Relaxed surfaces of CoNiMn2 (Fm-3m)

Miller indices refer to the conventional cell with roughly a = 5.8 Å. A slab's termination, or an adsorbate's site, needn't be the most stable one. Unless it was free, the lattice is the bulk crystal's, which may come from another functional.

A (110) slab (5 Co, 10 Mn and 5 Ni atoms, net moment 46.4 μB), relaxed in RPBE:
20
Lattice="4.1384 0 0 0 5.8526 0 0 0 22.5568" pbc="T T F"
Mn 2.069 1.467 7.126
Mn 2.069 4.385 7.126
Co 0 0 7.238
Ni 0 2.926 7.269
Ni 2.069 0 9.216
Mn 0 1.46 9.214
Co 2.069 2.926 9.207
Mn 0 4.393 9.214
Co 0 0 11.278
Mn 2.069 1.469 11.278
Ni 0 2.926 11.278
Mn 2.069 4.384 11.278
Ni 2.069 0 13.341
Mn 0 1.46 13.343
Mn 0 4.393 13.343
Co 2.069 2.926 13.35
Co 0 0 15.318
Ni 0 2.926 15.288
Mn 2.069 1.467 15.431
Mn 2.069 4.385 15.431

A (110) slab with H added as an adsorbate (10 Co, 1 H, 20 Mn and 10 Ni atoms, net moment 92.8 μB), relaxed in RPBE with the first 24 atoms held:
41
Lattice="4.1384 5.8526 0 -4.1384 5.8526 0 0 0 22.5568" pbc="T T F"
Mn -2.069 4.385 5.876
Mn 2.069 4.385 5.876
Mn -2.069 7.32 5.876
Mn 2.069 7.32 5.876
Co 0 0 5.988
Ni 0 2.926 6.019
Co 0 5.853 5.988
Ni 0 8.779 6.019
Mn 0 1.46 7.964
Co -2.069 2.926 7.957
Co 2.069 2.926 7.957
Mn 0 4.393 7.964
Ni -2.069 5.853 7.966
Ni 2.069 5.853 7.966
Mn 0 7.312 7.964
Mn 0 10.245 7.964
Co 0 0 10.028
Ni 0 2.926 10.028
Mn -2.069 4.384 10.028
Mn 2.069 4.384 10.028
Co 0 5.853 10.028
Mn -2.069 7.321 10.028
Mn 2.069 7.321 10.028
Ni 0 8.779 10.028
Mn -0.002 1.463 12.092
Co -2.066 2.933 12.107
Mn 0.002 4.393 12.092
Ni -2.071 5.853 12.085
Ni 2.074 5.853 12.102
Mn 0.002 7.312 12.092
Co -2.066 8.772 12.107
Mn -0.002 10.242 12.092
Ni -0.002 2.937 14.039
Ni -0.002 8.768 14.039
Co -4.106 5.853 14.095
Co 0.022 5.853 14.072
Mn -2.072 4.399 14.19
Mn 2.073 4.375 14.178
Mn -2.072 7.306 14.19
Mn 2.073 7.33 14.178
H -2.79 5.853 15.163

A (110) slab with H added as an adsorbate (10 Co, 1 H, 20 Mn and 10 Ni atoms, net moment 92.4 μB), relaxed in RPBE with the first 24 atoms held:
41
Lattice="4.1384 5.8526 0 -4.1384 5.8526 0 0 0 22.5568" pbc="T T F"
Mn -2.069 4.385 5.876
Mn 2.069 4.385 5.876
Mn -2.069 7.32 5.876
Mn 2.069 7.32 5.876
Co 0 0 5.988
Ni 0 2.926 6.019
Co 0 5.853 5.988
Ni 0 8.779 6.019
Mn 0 1.46 7.964
Co -2.069 2.926 7.957
Co 2.069 2.926 7.957
Mn 0 4.393 7.964
Ni -2.069 5.853 7.966
Ni 2.069 5.853 7.966
Mn 0 7.312 7.964
Mn 0 10.245 7.964
Co 0 0 10.028
Ni 0 2.926 10.028
Mn -2.069 4.384 10.028
Mn 2.069 4.384 10.028
Co 0 5.853 10.028
Mn -2.069 7.321 10.028
Mn 2.069 7.321 10.028
Ni 0 8.779 10.028
Mn 0.001 1.458 12.067
Co 2.068 2.926 12.102
Mn 0 4.386 12.107
Ni -2.066 5.852 12.097
Ni 2.066 5.853 12.096
Mn 0 7.312 12.098
Co 2.068 8.778 12.102
Mn -0.001 10.247 12.091
Ni -0.002 8.793 14.034
Co -0.014 0.032 14.071
Ni -0.005 2.896 14.06
Co -0.005 5.845 14.08
Mn -2.08 4.387 14.189
Mn 2.07 4.388 14.19
Mn -2.053 7.323 14.197
Mn 2.052 7.32 14.197
H -0.258 1.459 14.993

A (110) slab with N added as an adsorbate (10 Co, 20 Mn, 1 N and 10 Ni atoms, net moment 90.4 μB), relaxed in RPBE with the first 24 atoms held:
41
Lattice="4.1384 5.8526 0 -4.1384 5.8526 0 0 0 22.5568" pbc="T T F"
Mn -2.069 4.385 5.876
Mn 2.069 4.385 5.876
Mn -2.069 7.32 5.876
Mn 2.069 7.32 5.876
Co 0 0 5.988
Ni 0 2.926 6.019
Co 0 5.853 5.988
Ni 0 8.779 6.019
Mn 0 1.46 7.964
Co -2.069 2.926 7.957
Co 2.069 2.926 7.957
Mn 0 4.393 7.964
Ni -2.069 5.853 7.966
Ni 2.069 5.853 7.966
Mn 0 7.312 7.964
Mn 0 10.245 7.964
Co 0 0 10.028
Ni 0 2.926 10.028
Mn -2.069 4.384 10.028
Mn 2.069 4.384 10.028
Co 0 5.853 10.028
Mn -2.069 7.321 10.028
Mn 2.069 7.321 10.028
Ni 0 8.779 10.028
Mn -0.005 1.466 12.089
Co -2.071 2.935 12.11
Mn -0.001 4.392 12.092
Ni -2.069 5.853 12.074
Ni 2.069 5.853 12.112
Mn -0.001 7.313 12.092
Co -2.071 8.77 12.11
Mn -0.005 10.239 12.089
Ni -0.004 2.938 14.029
Ni -0.004 8.767 14.029
Co -4.122 5.853 14.071
Co -0.026 5.853 14.075
Mn -2.066 4.339 14.208
Mn 2.071 4.388 14.193
Mn 2.071 7.317 14.193
Mn -2.066 7.367 14.208
N -2.601 5.853 15.054

A (110) slab with N added as an adsorbate (10 Co, 20 Mn, 1 N and 10 Ni atoms, net moment 90.6 μB), relaxed in RPBE with the first 24 atoms held:
41
Lattice="4.1384 5.8526 0 -4.1384 5.8526 0 0 0 22.5568" pbc="T T F"
Mn -2.069 4.385 5.876
Mn 2.069 4.385 5.876
Mn -2.069 7.32 5.876
Mn 2.069 7.32 5.876
Co 0 0 5.988
Ni 0 2.926 6.019
Co 0 5.853 5.988
Ni 0 8.779 6.019
Mn 0 1.46 7.964
Co -2.069 2.926 7.957
Co 2.069 2.926 7.957
Mn 0 4.393 7.964
Ni -2.069 5.853 7.966
Ni 2.069 5.853 7.966
Mn 0 7.312 7.964
Mn 0 10.245 7.964
Co 0 0 10.028
Ni 0 2.926 10.028
Mn -2.069 4.384 10.028
Mn 2.069 4.384 10.028
Co 0 5.853 10.028
Mn -2.069 7.321 10.028
Mn 2.069 7.321 10.028
Ni 0 8.779 10.028
Mn -0.006 1.459 12.097
Co -2.069 2.942 12.101
Mn 0.006 4.394 12.097
Ni -2.069 5.853 12.117
Ni 2.069 5.853 12.066
Mn 0.006 7.311 12.097
Co -2.069 8.763 12.101
Mn -0.006 10.247 12.097
Ni 0 2.926 14.031
Ni 0 8.779 14.031
Co 0.183 5.853 14.102
Co 3.955 5.853 14.102
Mn 2.069 4.199 14.199
Mn -2.069 4.43 14.208
Mn -2.069 7.275 14.208
Mn 2.069 7.506 14.199
N 2.069 5.853 14.905

A (110) slab (10 Co, 20 Mn and 10 Ni atoms, net moment 92.8 μB), relaxed in RPBE with the first 24 atoms held:
40
Lattice="4.1384 5.8526 0 -4.1384 5.8526 0 0 0 22.5568" pbc="T T F"
Mn -2.069 4.385 5.876
Mn 2.069 4.385 5.876
Mn -2.069 7.32 5.876
Mn 2.069 7.32 5.876
Co 0 0 5.988
Ni 0 2.926 6.019
Co 0 5.853 5.988
Ni 0 8.779 6.019
Mn 0 1.46 7.964
Co -2.069 2.926 7.957
Co 2.069 2.926 7.957
Mn 0 4.393 7.964
Ni -2.069 5.853 7.966
Ni 2.069 5.853 7.966
Mn 0 7.312 7.964
Mn 0 10.245 7.964
Co 0 0 10.028
Ni 0 2.926 10.028
Mn -2.069 4.384 10.028
Mn 2.069 4.384 10.028
Co 0 5.853 10.028
Mn -2.069 7.321 10.028
Mn 2.069 7.321 10.028
Ni 0 8.779 10.028
Mn 0 1.46 12.094
Co -2.069 2.927 12.099
Co 2.069 2.925 12.099
Mn 0 4.393 12.094
Ni -2.069 5.853 12.094
Ni 2.069 5.853 12.087
Mn 0 7.312 12.094
Mn 0 10.245 12.094
Ni 0 2.926 14.041
Ni 0 8.779 14.041
Co 0.002 5.853 14.074
Co 4.137 5.853 14.074
Mn -2.069 4.38 14.181
Mn 2.069 4.382 14.176
Mn -2.069 7.325 14.181
Mn 2.069 7.323 14.176
